Trigonal PdAu3In6 from first principles

PdAu3In6 was built from PdAu3Sn6 (P3m1; itself a constructed crystal) by replacing Sn by In.

How was it computed?
The geometry is from PBEsol (GPAW, 550 eV cutoff) under symmetry constraints. Values from the machine-learned potential MACE-MPA-0 and r2SCAN (VASP) follow a separate relaxation.

Computing times, on virtual CPUs of a shared AMD EPYC server
Method | k-points | One run
PBEsol (GPAW) | 8×8×3 | 2 min on 6 CPUs
r2SCAN-L (VASP) | 8×8×3 | not given
r2SCAN (VASP) | 8×8×3 | not given
MACE-MPA-0 | n/a | under 1 s on 1 CPU
One run is the wall time to compute the 10-atom cell from scratch, at fixed geometry with those k-points, plus any analysis of its bands, orbitals and charges, which differs between methods.

The density of states is a broadened average over interpolated bands, and can be 20% or more from the value at the Fermi level itself.

Where are the atoms?
Trigonal, P3m1 (No. 156), with a = 4.360 Å, c = 13.480 Å
Pd 1a (0, 0, 0.0044)
In 1a (0, 0, 0.4228), 1a (0, 0, 0.8003), 1b (1/3, 2/3, 0.2882), 1b (1/3, 2/3, 0.9327), 1c (2/3, 1/3, 0.0991), 1c (2/3, 1/3, 0.6107)
Au 1a (0, 0, 0.2078), 1b (1/3, 2/3, 0.5047), 1b (1/3, 2/3, 0.7143)

What does the calculation predict?
Method | Formation energy (eV/atom) | Volume per atom (Å³) | Bulk modulus (GPa) | Density of states at E_F (states/eV per atom)
PBEsol | −0.292 | 22.19 | n/a | 0.37
MACE-MPA-0 | −0.273 | 23.84 | 58 | n/a
r2SCAN | −0.337 | 22.78 | n/a | 0.37

It has no band gap in PBEsol.

What is known of its stability?
At 0 K, MACE-MPA-0 finds no imaginary vibration in a supercell of 40 atoms.